Relaxed crystal structures

YMg2Au (Cmcm), relaxed in r2SCAN:
{"group": "Cmcm", "cell": {"a": 4.348, "b": 10.352, "c": 8.09}, "sites": [["Y", "4c", 0, 0.058, 0.25], ["Mg", "8f", 0, 0.3523, 0.0549], ["Au", "4c", 0, 0.7671, 0.25]]}

Ca2AuAs (P21/m), relaxed in r2SCAN:
{"group": "P2_1/m", "cell": {"a": 5.934, "b": 4.491, "c": 7.871, "beta": 109.66}, "sites": [["Ca", "2e", 0.23, 0.25, 0.4342], ["Ca", "2e", 0.2225, 0.25, 0.9287], ["Au", "2e", 0.6843, 0.25, 0.2939], ["As", "2e", 0.6753, 0.25, 0.7948]]}

Cs2AuSi (I-42m), relaxed in r2SCAN:
{"group": "I-42m", "cell": {"a": 14.568, "c": 7.176}, "sites": [["Cs", "8i", 0.135, 0.135, 0.6007], ["Cs", "8f", 0.3155, 0, 0], ["Au", "8g", 0.3355, 0, 0.5], ["Si", "8i", 0.0594, 0.0594, 0.1158]]}

Na2AuAs (Cmcm), relaxed in r2SCANh:
{"group": "Cmcm", "cell": {"a": 8.793, "b": 7.083, "c": 5.754}, "sites": [["Na", "8g", 0.1789, 0.6529, 0.25], ["Au", "4a", 0, 0, 0], ["As", "4c", 0, 0.2892, 0.25]]}
